Relaxed surfaces of KSbO2 (C2/c)

Miller indices refer to the conventional cell with roughly a = 7.9 Å, b = 8.2 Å, c = 5.6 Å, beta = 124.5°. A slab's termination, or an adsorbate's site, needn't be the most stable one. Unless it was free, the lattice is the bulk crystal's, which may come from another functional.

A (010) slab (6 K, 12 O and 6 Sb atoms), relaxed in r2SCAN:
24
Lattice="5.599 0 0 -1.0991 6.4702 0 0 0 26.1159" pbc="T T F"
K 4.199 0 7.875
Sb 0.85 3.235 8.036
O 2.61 2.026 8.503
O 4.689 4.445 8.503
O -0.161 2.046 9.256
O 1.861 4.424 9.256
Sb 3.65 3.235 9.671
K 1.4 0 10.064
K 0.85 3.235 11.915
Sb 4.199 0 12.243
O 2.389 1.172 12.635
O -0.689 5.298 12.635
O 5.189 1.172 13.481
O 2.111 5.298 13.481
Sb 1.4 0 13.873
K 3.65 3.235 14.201
K 4.199 0 16.052
Sb 0.85 3.235 16.445
O 2.639 2.046 16.86
O 4.661 4.424 16.86
O -0.19 2.026 17.613
O 1.89 4.445 17.613
Sb 3.65 3.235 18.08
K 1.4 0 18.24
